Relaxed surfaces of ReRu6Ga5 (Cmmm)

Miller indices refer to the conventional cell with roughly a = 4.3 Å, b = 12.7 Å, c = 6.0 Å. A slab's termination, or an adsorbate's site, needn't be the most stable one. Unless it was free, the lattice is the bulk crystal's, which may come from another functional.

A (010) slab (10 Ga, 2 Re and 12 Ru atoms), relaxed in RPBE:
24
Lattice="4.3166 0 0 0 6.1233 0 0 0 25.299" pbc="T T F"
Ga 0 0 7.133
Ga 0 3.062 7.138
Ru 2.158 1.555 7.377
Ru 2.158 4.568 7.377
Re 2.158 0 9.327
Ru 0 1.519 9.434
Ru 0 4.604 9.434
Ga 2.158 3.062 9.482
Ga 0 0 11.548
Ru 2.158 1.514 11.581
Ga 0 3.062 11.563
Ru 2.158 4.61 11.581
Ru 0 1.514 13.718
Ga 2.158 3.062 13.736
Ru 0 4.61 13.718
Ga 2.158 0 13.751
Ga 0 3.062 15.817
Ru 2.158 1.519 15.865
Ru 2.158 4.604 15.865
Re 0 0 15.972
Ru 0 1.555 17.922
Ru 0 4.568 17.922
Ga 2.158 0 18.166
Ga 2.158 3.062 18.161

A (010) slab with H added as an adsorbate (20 Ga, 1 H, 4 Re and 24 Ru atoms), relaxed in RPBE with the first 32 atoms held:
49
Lattice="4.3166 6.1233 0 -4.3166 6.1233 0 0 0 25.299" pbc="T T F"
Ga 0 0 5.883
Ga 0 3.062 5.888
Ga 0 6.123 5.883
Ga 0 9.185 5.888
Ru -2.158 4.568 6.127
Ru 2.158 4.568 6.127
Ru -2.158 7.679 6.127
Ru 2.158 7.679 6.127
Re -2.158 6.123 8.077
Re 2.158 6.123 8.077
Ru 0 1.519 8.184
Ga -2.158 3.062 8.232
Ga 2.158 3.062 8.232
Ru 0 4.604 8.184
Ru 0 7.643 8.184
Ru 0 10.727 8.184
Ga 0 0 10.298
Ga 0 3.062 10.313
Ru -2.158 4.61 10.331
Ru 2.158 4.61 10.331
Ga 0 6.123 10.298
Ru -2.158 7.637 10.331
Ru 2.158 7.637 10.331
Ga 0 9.185 10.313
Ru 0 1.514 12.468
Ga -2.158 3.062 12.486
Ga 2.158 3.062 12.486
Ru 0 4.61 12.468
Ga -2.158 6.123 12.501
Ga 2.158 6.123 12.501
Ru 0 7.637 12.468
Ru 0 10.733 12.468
Ga 0 3.059 14.562
Ru -2.198 4.612 14.616
Ru 2.198 4.612 14.616
Ru -2.138 7.648 14.622
Ru 2.138 7.648 14.622
Ga 0 9.168 14.563
Re -0.001 0.07 14.716
Re -0.001 6.092 14.731
Ru 0 1.478 16.681
Ru 0 4.496 16.661
Ru 0 7.556 16.677
Ru 0 10.557 16.73
Ga -2.189 6.026 16.941
Ga 2.189 6.026 16.941
Ga -2.137 9.142 16.929
Ga 2.137 9.142 16.929
H -0.001 10.499 18.365

A (010) slab with H added as an adsorbate (20 Ga, 1 H, 4 Re and 24 Ru atoms), relaxed in RPBE with the first 32 atoms held:
49
Lattice="4.3166 6.1233 0 -4.3166 6.1233 0 0 0 25.299" pbc="T T F"
Ga 0 0 5.883
Ga 0 3.062 5.888
Ga 0 6.123 5.883
Ga 0 9.185 5.888
Ru -2.158 4.568 6.127
Ru 2.158 4.568 6.127
Ru -2.158 7.679 6.127
Ru 2.158 7.679 6.127
Re -2.158 6.123 8.077
Re 2.158 6.123 8.077
Ru 0 1.519 8.184
Ga -2.158 3.062 8.232
Ga 2.158 3.062 8.232
Ru 0 4.604 8.184
Ru 0 7.643 8.184
Ru 0 10.727 8.184
Ga 0 0 10.298
Ga 0 3.062 10.313
Ru -2.158 4.61 10.331
Ru 2.158 4.61 10.331
Ga 0 6.123 10.298
Ru -2.158 7.637 10.331
Ru 2.158 7.637 10.331
Ga 0 9.185 10.313
Ru 0 1.514 12.468
Ga -2.158 3.062 12.486
Ga 2.158 3.062 12.486
Ru 0 4.61 12.468
Ga -2.158 6.123 12.501
Ga 2.158 6.123 12.501
Ru 0 7.637 12.468
Ru 0 10.733 12.468
Ga 0.004 3.062 14.576
Ru -2.127 4.613 14.613
Ru 2.15 4.598 14.634
Ru -2.167 7.649 14.634
Ru 2.189 7.634 14.613
Ga 0.024 9.185 14.573
Re -4.271 6.09 14.695
Re 0.046 6.156 14.695
Ru -0.047 1.59 16.696
Ru -0.047 4.534 16.696
Ru -0.007 7.635 16.672
Ru -0.007 10.735 16.672
Ga -2.095 9.185 16.873
Ga 2.116 9.185 16.877
Ga -2.177 6.142 16.951
Ga 2.139 6.105 16.951
H 0.491 3.062 17.758

A (010) slab with S added as an adsorbate (20 Ga, 4 Re, 24 Ru and 1 S atoms), relaxed in RPBE with the first 32 atoms held:
49
Lattice="4.3166 6.1233 0 -4.3166 6.1233 0 0 0 25.299" pbc="T T F"
Ga 0 0 5.883
Ga 0 3.062 5.888
Ga 0 6.123 5.883
Ga 0 9.185 5.888
Ru -2.158 4.568 6.127
Ru 2.158 4.568 6.127
Ru -2.158 7.679 6.127
Ru 2.158 7.679 6.127
Re -2.158 6.123 8.077
Re 2.158 6.123 8.077
Ru 0 1.519 8.184
Ga -2.158 3.062 8.232
Ga 2.158 3.062 8.232
Ru 0 4.604 8.184
Ru 0 7.643 8.184
Ru 0 10.727 8.184
Ga 0 0 10.298
Ga 0 3.062 10.313
Ru -2.158 4.61 10.331
Ru 2.158 4.61 10.331
Ga 0 6.123 10.298
Ru -2.158 7.637 10.331
Ru 2.158 7.637 10.331
Ga 0 9.185 10.313
Ru 0 1.514 12.468
Ga -2.158 3.062 12.486
Ga 2.158 3.062 12.486
Ru 0 4.61 12.468
Ga -2.158 6.123 12.501
Ga 2.158 6.123 12.501
Ru 0 7.637 12.468
Ru 0 10.733 12.468
Ga 0.016 3.056 14.559
Ru 2.191 4.593 14.603
Re -4.23 6.123 14.636
Ru 2.191 7.653 14.603
Ga 0.016 9.19 14.559
Ru -2.17 4.618 14.685
Re 0.124 6.123 14.667
Ru -2.17 7.628 14.685
Ru 0.039 4.507 16.644
Ru 0.039 7.739 16.644
Ru -0.116 1.506 16.746
Ru -0.116 10.74 16.746
Ga -2.173 3.11 16.95
Ga 2.049 6.123 16.873
Ga -2.173 9.136 16.95
Ga -1.91 6.123 16.957
S -3.722 6.123 18.416

A (010) slab with S added as an adsorbate (20 Ga, 4 Re, 24 Ru and 1 S atoms), relaxed in RPBE with the first 32 atoms held:
49
Lattice="4.3166 6.1233 0 -4.3166 6.1233 0 0 0 25.299" pbc="T T F"
Ga 0 0 5.883
Ga 0 3.062 5.888
Ga 0 6.123 5.883
Ga 0 9.185 5.888
Ru -2.158 4.568 6.127
Ru 2.158 4.568 6.127
Ru -2.158 7.679 6.127
Ru 2.158 7.679 6.127
Re -2.158 6.123 8.077
Re 2.158 6.123 8.077
Ru 0 1.519 8.184
Ga -2.158 3.062 8.232
Ga 2.158 3.062 8.232
Ru 0 4.604 8.184
Ru 0 7.643 8.184
Ru 0 10.727 8.184
Ga 0 0 10.298
Ga 0 3.062 10.313
Ru -2.158 4.61 10.331
Ru 2.158 4.61 10.331
Ga 0 6.123 10.298
Ru -2.158 7.637 10.331
Ru 2.158 7.637 10.331
Ga 0 9.185 10.313
Ru 0 1.514 12.468
Ga -2.158 3.062 12.486
Ga 2.158 3.062 12.486
Ru 0 4.61 12.468
Ga -2.158 6.123 12.501
Ga 2.158 6.123 12.501
Ru 0 7.637 12.468
Ru 0 10.733 12.468
Ga 0.01 3.062 14.64
Ru -2.091 4.622 14.601
Re -4.217 6.112 14.635
Re 0.099 6.134 14.635
Ru 2.226 7.625 14.601
Ga 0.043 9.185 14.57
Ru 2.137 4.573 14.671
Ru -2.18 7.674 14.671
Ru -0.003 7.576 16.639
Ru -0.003 10.794 16.639
Ru -0.196 1.556 16.763
Ru -0.196 4.567 16.763
Ga 2.009 9.185 16.84
Ga 2.083 6.044 16.952
Ga -2.234 6.203 16.952
Ga -1.959 9.185 16.971
S 0.587 3.062 18.441

A (010) slab with S added as an adsorbate (20 Ga, 4 Re, 24 Ru and 1 S atoms), relaxed in RPBE with the first 32 atoms held:
49
Lattice="4.3166 6.1233 0 -4.3166 6.1233 0 0 0 25.299" pbc="T T F"
Ga 0 0 5.883
Ga 0 3.062 5.888
Ga 0 6.123 5.883
Ga 0 9.185 5.888
Ru -2.158 4.568 6.127
Ru 2.158 4.568 6.127
Ru -2.158 7.679 6.127
Ru 2.158 7.679 6.127
Re -2.158 6.123 8.077
Re 2.158 6.123 8.077
Ru 0 1.519 8.184
Ga -2.158 3.062 8.232
Ga 2.158 3.062 8.232
Ru 0 4.604 8.184
Ru 0 7.643 8.184
Ru 0 10.727 8.184
Ga 0 0 10.298
Ga 0 3.062 10.313
Ru -2.158 4.61 10.331
Ru 2.158 4.61 10.331
Ga 0 6.123 10.298
Ru -2.158 7.637 10.331
Ru 2.158 7.637 10.331
Ga 0 9.185 10.313
Ru 0 1.514 12.468
Ga -2.158 3.062 12.486
Ga 2.158 3.062 12.486
Ru 0 4.61 12.468
Ga -2.158 6.123 12.501
Ga 2.158 6.123 12.501
Ru 0 7.637 12.468
Ru 0 10.733 12.468
Ga 0 3.074 14.582
Ru -2.196 4.597 14.644
Ru 2.196 4.597 14.644
Re 0 6.125 14.646
Ru -2.198 7.649 14.644
Ru 2.198 7.649 14.644
Ga 0 9.171 14.582
Re 0 12.245 14.571
Ru 0 4.562 16.658
Ru 0 7.677 16.658
Ru 0 1.491 16.788
Ru 0 10.749 16.788
Ga -2.063 6.12 16.872
Ga 2.063 6.12 16.872
Ga -2.159 9.183 16.962
Ga 2.159 9.183 16.962
S 0 12.243 18.543
